Relaxed structures: P42/mnm GeO2(100) on I-42d CuBS2(101)

6 cells of GeO2(100) on 3 of CuBS2(101), with [001] along [11-1]; the film is strained by +3.8% and −2.5% in the plane and −0.4% along its normal. The learned potential PET-MAD placed the film on the substrate, for up to three pairs of terminations. DFT then relaxed up to 6 Å on each side of the interface, with the rest of the substrate held and the rest of the film rigid, and the same atoms of each slab alone.

The interface (30 B, 30 Cu, 48 Ge, 96 O and 60 S atoms), relaxed in r2SCAN+rVV10:
264
Lattice="-2.4872 5.1469 0 -12.4358 -5.1469 0 0 0 53.76" pbc="T T F"
S -11.225 -2 7.054
S -6.25 -2 7.054
S -3.763 3.147 7.054
S -11.457 1.064 7.684
S -6.483 1.064 7.684
S -1.509 1.064 7.684
B -12.168 -0.644 7.871
B -7.193 -0.644 7.871
B -2.219 -0.644 7.871
B -9.972 -2.586 8.359
B -7.485 2.561 8.359
B -2.511 2.561 8.359
S -13.757 -0.995 8.702
S -8.783 -0.995 8.702
S -3.808 -0.995 8.702
Cu -12.499 -4.419 9.43
Cu -10.011 0.728 9.43
Cu -5.037 0.728 9.43
S -10.921 -2.906 10.017
S -8.433 2.241 10.017
S -3.459 2.241 10.017
Cu -12.429 -1.292 10.511
Cu -7.454 -1.292 10.511
Cu -4.967 3.855 10.511
S -11.195 0.425 11.324
S -6.221 0.425 11.324
S -1.247 0.425 11.324
B -9.952 -3.274 11.643
B -7.465 1.873 11.643
B -2.49 1.873 11.643
S -13.942 -1.679 12.178
S -8.968 -1.679 12.178
S -6.481 3.468 12.178
B -9.949 -0.092 12.723
B -4.974 -0.092 12.723
B -2.487 5.055 12.723
S -11.192 -3.779 13.037
S -8.705 1.368 13.037
S -3.731 1.368 13.037
Cu -12.436 -2.064 13.812
Cu -7.462 -2.064 13.812
Cu -4.974 3.083 13.812
S -10.929 -0.477 14.356
S -5.955 -0.477 14.356
S -3.468 4.67 14.356
Cu -9.949 -4.037 14.9
Cu -7.462 1.11 14.9
Cu -2.487 1.11 14.9
S -13.679 -2.323 15.675
S -8.705 -2.323 15.675
S -6.218 2.824 15.675
B -9.949 -0.863 15.989
B -4.974 -0.862 15.989
B -2.487 4.284 15.989
S -11.455 -4.422 16.533
S -8.968 0.725 16.533
S -3.994 0.725 16.533
B -12.436 -2.835 17.078
B -7.462 -2.835 17.078
B -4.974 2.312 17.078
S -11.192 -1.375 17.392
S -6.218 -1.375 17.392
S -3.731 3.772 17.392
Cu -12.436 0.339 18.167
Cu -7.462 0.339 18.167
Cu -2.487 0.339 18.167
S -8.442 -3.22 18.711
S -5.955 1.927 18.711
S -0.981 1.927 18.711
Cu -9.949 -1.633 19.255
Cu -4.974 -1.633 19.255
Cu -2.487 3.514 19.255
S -13.679 0.081 20.03
S -8.705 0.081 20.03
S -3.731 0.081 20.03
B -12.436 -3.606 20.344
B -9.949 1.541 20.344
B -4.974 1.541 20.344
S -11.455 -2.018 20.888
S -6.481 -2.018 20.888
S -3.994 3.128 20.888
B -12.436 -0.431 21.433
B -7.462 -0.431 21.433
B -2.487 -0.431 21.433
S -11.192 1.029 21.747
S -6.218 1.029 21.747
S -1.244 1.029 21.747
Cu -9.949 -2.404 22.522
Cu -7.462 2.743 22.522
Cu -2.487 2.743 22.522
S -13.398 -0.829 23.079
S -8.438 -0.805 23.067
S -3.466 -0.809 23.067
Cu -12.447 -4.41 23.634
Cu -9.957 0.761 23.606
Cu -5.009 0.756 23.64
S -11.164 -2.703 24.381
S -8.725 2.489 24.354
S -3.737 2.471 24.376
B -12.382 -1.237 24.698
B -7.452 -1.192 24.705
B -4.965 3.936 24.695
S -11.402 0.349 25.263
S -6.481 0.383 25.317
S -1.505 0.359 25.284
B -9.923 -3.206 25.81
B -7.528 2 25.785
B -2.529 1.972 25.81
S -13.651 -1.76 26.096
S -8.723 -1.689 26.083
S -6.262 3.462 26.064
Cu -12.21 -5.039 26.622
Cu -9.821 0.156 26.812
Cu -4.877 0.107 26.872
S -10.615 -3.697 27.519
S -8.27 1.62 27.492
S -3.247 1.567 27.533
Cu -12.491 -2.708 27.619
Cu -5.097 2.599 27.646
Cu -7.471 -2.247 27.824
O -5.113 -0.314 29.123
O -10.404 0.398 29.129
O -2.093 4.071 29.212
O -8.887 -2.018 29.309
O -0.756 1.509 29.285
O -6.069 2.357 29.343
Ge -9.039 -3.642 30.11
Ge -4.937 -1.832 30.128
Ge -2.059 2.491 30.109
Ge -10.209 -1.042 30.157
Ge -0.742 -0.068 30.189
Ge -6.153 0.751 30.194
O -10.65 -2.686 30.852
O -6.507 -0.945 30.943
O -11.895 -0.111 30.926
O -2.376 0.774 30.882
O -7.756 1.605 30.881
O -3.634 3.367 30.912
O -12.035 -4.769 31.536
O -7.863 -3.116 31.49
O -13.299 -2.202 31.509
O -3.772 -1.34 31.508
O -9.122 -0.517 31.524
O -4.973 1.213 31.515
Ge -11.825 -3.118 32.322
Ge -7.661 -1.446 32.331
Ge -13.055 -0.554 32.331
Ge -3.519 0.302 32.332
Ge -8.909 1.139 32.338
Ge -4.774 2.879 32.322
O -10.392 -4.06 33.169
O -6.24 -2.372 33.173
O -11.626 -1.499 33.166
O -2.104 -0.636 33.168
O -7.489 0.207 33.173
O -3.346 1.937 33.169
O -13.092 -3.645 33.666
O -8.937 -1.939 33.66
O -14.329 -1.069 33.673
O -4.799 -0.216 33.669
O -10.188 0.634 33.668
O -6.044 2.357 33.658
Ge -9.114 -3.559 34.52
Ge -4.969 -1.843 34.52
Ge -10.358 -0.985 34.52
Ge -0.823 -0.128 34.52
Ge -6.212 0.73 34.52
Ge -2.067 2.446 34.52
O -10.518 -2.61 35.388
O -6.373 -0.894 35.388
O -11.761 -0.036 35.388
O -2.227 0.822 35.388
O -7.616 1.68 35.388
O -3.471 3.395 35.388
O -11.969 -4.754 35.843
O -7.824 -3.038 35.843
O -13.212 -2.181 35.843
O -3.678 -1.323 35.843
O -9.067 -0.465 35.843
O -4.922 1.251 35.843
Ge -11.809 -3.129 36.711
Ge -7.664 -1.413 36.711
Ge -13.053 -0.555 36.711
Ge -3.519 0.302 36.711
Ge -8.908 1.16 36.711
Ge -4.762 2.876 36.711
O -10.405 -4.079 37.579
O -6.26 -2.364 37.579
O -11.649 -1.506 37.579
O -2.115 -0.648 37.579
O -7.503 0.21 37.579
O -3.358 1.925 37.579
O -13.099 -3.651 38.033
O -8.953 -1.935 38.033
O -14.342 -1.077 38.033
O -4.808 -0.22 38.033
O -10.197 0.638 38.033
O -6.052 2.354 38.033
Ge -9.114 -3.559 38.901
Ge -4.969 -1.843 38.901
Ge -10.358 -0.985 38.901
Ge -0.823 -0.128 38.901
Ge -6.212 0.73 38.901
Ge -2.067 2.446 38.901
O -10.518 -2.61 39.77
O -6.373 -0.894 39.77
O -11.761 -0.036 39.77
O -2.227 0.822 39.77
O -7.616 1.68 39.77
O -3.471 3.395 39.77
O -11.969 -4.754 40.224
O -7.824 -3.038 40.224
O -13.212 -2.181 40.224
O -3.678 -1.323 40.224
O -9.067 -0.465 40.224
O -4.922 1.251 40.224
Ge -11.809 -3.129 41.092
Ge -7.664 -1.413 41.092
Ge -13.053 -0.555 41.092
Ge -3.519 0.302 41.092
Ge -8.908 1.16 41.092
Ge -4.762 2.876 41.092
O -10.403 -4.083 41.955
O -6.257 -2.367 41.955
O -11.646 -1.509 41.955
O -2.112 -0.652 41.955
O -7.501 0.206 41.955
O -3.356 1.922 41.955
O -13.099 -3.65 42.426
O -8.954 -1.934 42.426
O -14.343 -1.076 42.426
O -4.809 -0.218 42.426
O -10.198 0.639 42.426
O -6.052 2.355 42.426
Ge -9.112 -3.561 43.284
Ge -4.967 -1.845 43.284
Ge -10.356 -0.987 43.284
Ge -0.821 -0.13 43.284
Ge -6.21 0.728 43.284
Ge -2.065 2.444 43.284
O -10.576 -2.65 44.108
O -6.431 -0.934 44.108
O -11.82 -0.076 44.108
O -2.286 0.782 44.108
O -7.675 1.64 44.108
O -3.529 3.355 44.108
O -12.124 -4.812 44.694
O -7.978 -3.096 44.694
O -13.367 -2.238 44.694
O -3.833 -1.381 44.694
O -9.222 -0.523 44.694
O -5.077 1.193 44.694
Ge -11.703 -3.157 45.469
Ge -7.558 -1.442 45.469
Ge -12.947 -0.584 45.469
Ge -3.412 0.274 45.469
Ge -8.801 1.132 45.469
Ge -4.656 2.848 45.469
O -10.613 -4.238 46.443
O -6.468 -2.522 46.443
O -11.857 -1.665 46.443
O -2.323 -0.807 46.443
O -7.712 0.051 46.443
O -3.566 1.767 46.443

The strained slab of P42/mnm GeO2(100) alone (48 Ge and 96 O atoms), relaxed in r2SCAN+rVV10:
144
Lattice="-2.4872 5.1469 0 -12.4358 -5.1469 0 0 0 30.72" pbc="T T F"
O -8.969 -2.063 6.732
O -4.822 -0.345 6.733
O -10.21 0.51 6.732
O -0.678 1.368 6.733
O -6.063 2.228 6.731
O -1.917 3.943 6.731
Ge -8.813 -3.554 7.704
Ge -4.666 -1.837 7.704
Ge -10.059 -0.981 7.705
Ge -0.522 -0.124 7.704
Ge -5.912 0.737 7.704
Ge -1.767 2.452 7.704
O -10.488 -2.621 8.482
O -6.34 -0.902 8.485
O -11.733 -0.045 8.483
O -2.197 0.811 8.478
O -7.586 1.673 8.486
O -3.443 3.384 8.482
O -11.837 -4.751 9.061
O -7.697 -3.037 9.066
O -13.084 -2.179 9.062
O -3.552 -1.321 9.066
O -8.944 -0.465 9.066
O -4.797 1.251 9.066
Ge -11.623 -3.088 9.885
Ge -7.478 -1.372 9.885
Ge -12.866 -0.515 9.886
Ge -3.331 0.345 9.885
Ge -8.722 1.2 9.886
Ge -4.576 2.916 9.886
O -10.218 -4.032 10.743
O -6.072 -2.316 10.741
O -11.464 -1.46 10.746
O -1.933 -0.603 10.748
O -7.317 0.257 10.744
O -3.176 1.971 10.749
O -12.905 -3.602 11.221
O -8.765 -1.889 11.214
O -14.149 -1.029 11.22
O -4.618 -0.173 11.214
O -10.008 0.684 11.215
O -5.862 2.401 11.215
Ge -8.931 -3.511 12.075
Ge -4.785 -1.795 12.075
Ge -10.174 -0.937 12.075
Ge -0.64 -0.079 12.075
Ge -6.029 0.778 12.075
Ge -1.884 2.494 12.075
O -10.334 -2.561 12.943
O -6.189 -0.846 12.943
O -11.578 0.012 12.943
O -2.044 0.87 12.943
O -7.433 1.728 12.943
O -3.287 3.443 12.943
O -11.785 -4.706 13.397
O -7.64 -2.99 13.397
O -13.029 -2.132 13.397
O -3.495 -1.274 13.397
O -8.884 -0.417 13.397
O -4.739 1.299 13.397
Ge -11.626 -3.081 14.265
Ge -7.481 -1.365 14.265
Ge -12.869 -0.507 14.265
Ge -3.335 0.351 14.265
Ge -8.724 1.208 14.265
Ge -4.579 2.924 14.265
O -10.222 -4.031 15.134
O -6.076 -2.315 15.134
O -11.465 -1.458 15.134
O -1.931 -0.6 15.134
O -7.32 0.258 15.134
O -3.175 1.974 15.134
O -12.915 -3.603 15.588
O -8.77 -1.887 15.588
O -14.159 -1.029 15.588
O -4.625 -0.171 15.588
O -10.014 0.687 15.588
O -5.868 2.402 15.588
Ge -8.931 -3.511 16.456
Ge -4.785 -1.795 16.456
Ge -10.174 -0.937 16.456
Ge -0.64 -0.079 16.456
Ge -6.029 0.778 16.456
Ge -1.884 2.494 16.456
O -10.334 -2.561 17.324
O -6.189 -0.846 17.324
O -11.578 0.012 17.324
O -2.044 0.87 17.324
O -7.433 1.728 17.324
O -3.287 3.443 17.324
O -11.785 -4.706 17.778
O -7.64 -2.99 17.778
O -13.029 -2.132 17.778
O -3.495 -1.274 17.778
O -8.884 -0.417 17.778
O -4.739 1.299 17.778
Ge -11.626 -3.081 18.646
Ge -7.481 -1.365 18.646
Ge -12.869 -0.507 18.646
Ge -3.335 0.351 18.646
Ge -8.724 1.208 18.646
Ge -4.579 2.924 18.646
O -10.219 -4.035 19.51
O -6.074 -2.319 19.51
O -11.463 -1.461 19.51
O -1.929 -0.603 19.51
O -7.317 0.255 19.51
O -3.172 1.97 19.51
O -12.916 -3.601 19.98
O -8.771 -1.886 19.98
O -14.16 -1.028 19.98
O -4.625 -0.17 19.98
O -10.014 0.688 19.98
O -5.869 2.403 19.98
Ge -8.929 -3.513 20.839
Ge -4.783 -1.797 20.839
Ge -10.172 -0.939 20.839
Ge -0.638 -0.081 20.839
Ge -6.027 0.776 20.839
Ge -1.882 2.492 20.839
O -10.393 -2.601 21.663
O -6.248 -0.886 21.663
O -11.636 -0.028 21.663
O -2.102 0.83 21.663
O -7.491 1.688 21.663
O -3.346 3.404 21.663
O -11.94 -4.764 22.249
O -7.795 -3.048 22.249
O -13.184 -2.19 22.249
O -3.65 -1.332 22.249
O -9.039 -0.474 22.249
O -4.893 1.241 22.249
Ge -11.52 -3.109 23.024
Ge -7.374 -1.393 23.024
Ge -12.763 -0.535 23.024
Ge -3.229 0.322 23.024
Ge -8.618 1.18 23.024
Ge -4.473 2.896 23.024
O -10.43 -4.19 23.998
O -6.285 -2.474 23.998
O -11.673 -1.616 23.998
O -2.139 -0.758 23.998
O -7.528 0.099 23.998
O -3.383 1.815 23.998

The interface (30 B, 30 Cu, 48 Ge, 96 O and 60 S atoms), relaxed in r2SCAN+rVV10:
264
Lattice="-2.4872 5.1469 0 -12.4358 -5.1469 0 0 0 53.76" pbc="T T F"
S -13.084 -0.059 7.359
S -8.109 -0.059 7.359
S -3.135 -0.059 7.359
Cu -9.862 -1.193 7.51
Cu -4.887 -1.193 7.51
Cu -2.4 3.954 7.51
Cu -12.195 -3.938 8.331
Cu -9.708 1.209 8.331
Cu -4.734 1.209 8.331
S -11.245 -2.009 8.88
S -6.271 -2.009 8.88
S -3.783 3.138 8.88
B -12.481 -0.499 9.126
B -7.507 -0.499 9.126
B -2.533 -0.499 9.126
S -11.454 1.075 9.697
S -6.479 1.075 9.697
S -1.505 1.075 9.697
B -9.939 -2.486 10.258
B -7.451 2.661 10.258
B -2.477 2.661 10.258
S -13.689 -1.021 10.568
S -8.715 -1.021 10.568
S -3.74 -1.021 10.568
Cu -12.448 -4.452 11.34
Cu -9.961 0.695 11.34
Cu -4.987 0.695 11.34
S -10.921 -2.882 11.884
S -8.434 2.265 11.884
S -3.46 2.265 11.884
Cu -12.436 -1.294 12.427
Cu -7.462 -1.294 12.427
Cu -4.974 3.853 12.427
S -11.192 0.421 13.202
S -6.218 0.42 13.202
S -1.244 0.42 13.202
B -9.949 -3.266 13.516
B -7.462 1.881 13.516
B -2.487 1.881 13.516
S -13.942 -1.679 14.06
S -8.968 -1.679 14.06
S -6.481 3.468 14.06
B -9.949 -0.092 14.605
B -4.974 -0.092 14.605
B -2.487 5.055 14.605
S -11.192 -3.779 14.919
S -8.705 1.368 14.919
S -3.731 1.368 14.919
Cu -12.436 -2.064 15.694
Cu -7.462 -2.064 15.694
Cu -4.974 3.083 15.694
S -10.929 -0.477 16.238
S -5.955 -0.477 16.238
S -3.468 4.67 16.238
Cu -9.949 -4.037 16.782
Cu -7.462 1.11 16.782
Cu -2.487 1.11 16.782
S -13.679 -2.323 17.557
S -8.705 -2.323 17.557
S -6.218 2.824 17.557
B -9.949 -0.863 17.871
B -4.974 -0.862 17.871
B -2.487 4.284 17.871
S -11.455 -4.422 18.416
S -8.968 0.725 18.416
S -3.994 0.725 18.416
B -12.436 -2.835 18.96
B -7.462 -2.835 18.96
B -4.974 2.312 18.96
S -11.192 -1.375 19.274
S -6.218 -1.375 19.274
S -3.731 3.772 19.274
Cu -12.436 0.339 20.049
Cu -7.462 0.339 20.049
Cu -2.487 0.339 20.049
S -8.442 -3.22 20.593
S -5.955 1.927 20.593
S -0.981 1.927 20.593
Cu -9.949 -1.633 21.137
Cu -4.974 -1.633 21.137
Cu -2.487 3.514 21.137
S -13.679 0.081 21.912
S -8.705 0.081 21.912
S -3.731 0.081 21.912
B -12.436 -3.606 22.226
B -9.949 1.541 22.226
B -4.974 1.541 22.226
S -11.455 -2.018 22.77
S -6.481 -2.018 22.77
S -3.994 3.128 22.77
B -7.458 -0.45 23.326
B -12.43 -0.416 23.315
B -2.496 -0.431 23.32
S -11.19 1.04 23.632
S -6.238 1.046 23.61
S -1.256 1.041 23.616
Cu -2.448 2.796 24.372
Cu -10.014 -2.399 24.469
Cu -7.505 2.712 24.457
S -3.532 -0.794 24.938
S -13.425 -0.737 24.939
S -8.379 -0.904 24.972
Cu -9.884 0.711 25.433
Cu -4.919 0.885 25.416
Cu -12.449 -4.253 25.493
S -3.771 2.658 26.197
S -11.268 -2.572 26.383
S -8.626 2.313 26.379
B -7.324 -1.293 26.623
B -12.464 -1.025 26.633
B -5 4.082 26.568
S -6.236 0.206 27.057
S -11.416 0.509 27.081
S -1.638 0.618 27.055
B -9.974 -3.198 27.734
B -7.296 1.597 27.738
B -2.674 2.161 27.676
S -8.837 -1.504 27.9
S -13.939 -1.274 27.879
S -6.209 3.273 28.027
O -10.497 -3.62 29.043
O -7.771 1.003 28.991
O -3.357 2.07 28.968
O -6.276 -1.818 29.317
O -11.496 -1.165 29.328
O -1.981 -0.215 29.459
Ge -7.718 -0.955 29.919
Ge -12.96 -0.257 29.919
Ge -4.792 3.249 29.903
Ge -11.667 -2.682 30.208
Ge -3.332 0.689 30.212
Ge -8.857 1.789 30.208
O -11.967 -4.397 30.771
O -9.117 0.011 30.78
O -4.921 1.62 30.77
O -7.954 -2.63 30.861
O -13.256 -1.865 30.881
O -3.798 -0.939 30.89
O -6.437 -0.417 31.42
O -11.772 0.373 31.406
O -3.414 3.739 31.417
O -10.475 -2.219 31.485
O -2.219 1.231 31.516
O -7.615 2.108 31.482
Ge -10.315 -0.539 32.244
Ge -0.757 0.247 32.233
Ge -9.067 -3.147 32.295
Ge -4.959 -1.373 32.264
Ge -6.178 1.166 32.284
Ge -2.006 2.875 32.302
O -12.99 -3.242 33.099
O -8.877 -1.473 33.101
O -14.245 -0.632 33.116
O -4.743 0.247 33.112
O -10.106 1.086 33.09
O -5.979 2.795 33.104
O -10.315 -3.643 33.63
O -6.2 -1.914 33.606
O -11.577 -1.065 33.603
O -2.039 -0.221 33.604
O -7.438 0.66 33.629
O -3.277 2.362 33.636
Ge -11.752 -2.696 34.464
Ge -7.607 -0.98 34.464
Ge -12.996 -0.123 34.464
Ge -3.462 0.735 34.464
Ge -8.851 1.593 34.464
Ge -4.705 3.309 34.464
O -11.913 -4.32 35.332
O -7.767 -2.604 35.332
O -13.156 -1.747 35.332
O -3.622 -0.889 35.332
O -9.011 -0.031 35.332
O -4.866 1.685 35.332
O -10.462 -2.176 35.786
O -6.317 -0.46 35.786
O -11.706 0.398 35.786
O -2.171 1.256 35.786
O -7.56 2.113 35.786
O -3.415 3.829 35.786
Ge -9.059 -3.124 36.654
Ge -4.913 -1.408 36.654
Ge -10.302 -0.55 36.654
Ge -0.768 0.307 36.654
Ge -6.157 1.165 36.654
Ge -2.012 2.881 36.654
O -13.043 -3.216 37.523
O -8.898 -1.501 37.523
O -14.287 -0.643 37.523
O -4.753 0.215 37.523
O -10.142 1.073 37.523
O -5.997 2.788 37.523
O -10.348 -3.646 37.977
O -6.203 -1.93 37.977
O -11.592 -1.072 37.977
O -2.058 -0.215 37.977
O -7.447 0.643 37.977
O -3.301 2.359 37.977
Ge -11.752 -2.696 38.845
Ge -7.607 -0.98 38.845
Ge -12.996 -0.123 38.845
Ge -3.462 0.735 38.845
Ge -8.851 1.593 38.845
Ge -4.705 3.309 38.845
O -11.913 -4.32 39.713
O -7.767 -2.604 39.713
O -13.156 -1.747 39.713
O -3.622 -0.889 39.713
O -9.011 -0.031 39.713
O -4.866 1.685 39.713
O -10.462 -2.176 40.167
O -6.317 -0.46 40.167
O -11.706 0.398 40.167
O -2.171 1.256 40.167
O -7.56 2.113 40.167
O -3.415 3.829 40.167
Ge -9.059 -3.124 41.035
Ge -4.913 -1.408 41.035
Ge -10.302 -0.55 41.035
Ge -0.768 0.307 41.035
Ge -6.157 1.165 41.035
Ge -2.012 2.881 41.035
O -13.041 -3.22 41.899
O -8.896 -1.504 41.899
O -14.284 -0.646 41.899
O -4.75 0.211 41.899
O -10.139 1.069 41.899
O -5.994 2.785 41.899
O -10.349 -3.645 42.369
O -6.204 -1.929 42.369
O -11.592 -1.071 42.369
O -2.058 -0.214 42.369
O -7.447 0.644 42.369
O -3.302 2.36 42.369
Ge -11.75 -2.698 43.228
Ge -7.605 -0.983 43.228
Ge -12.994 -0.125 43.228
Ge -3.46 0.733 43.228
Ge -8.849 1.591 43.228
Ge -4.703 3.307 43.228
O -11.971 -4.36 44.052
O -7.826 -2.644 44.052
O -13.215 -1.787 44.052
O -3.681 -0.929 44.052
O -9.069 -0.071 44.052
O -4.924 1.645 44.052
O -10.617 -2.233 44.638
O -6.471 -0.518 44.638
O -11.86 0.34 44.638
O -2.326 1.198 44.638
O -7.715 2.056 44.638
O -3.57 3.771 44.638
Ge -8.953 -3.152 45.413
Ge -4.807 -1.437 45.413
Ge -10.196 -0.579 45.413
Ge -0.662 0.279 45.413
Ge -6.051 1.137 45.413
Ge -1.905 2.853 45.413
O -13.252 -3.375 46.387
O -9.106 -1.66 46.387
O -14.495 -0.802 46.387
O -4.961 0.056 46.387
O -10.35 0.914 46.387
O -6.205 2.63 46.387
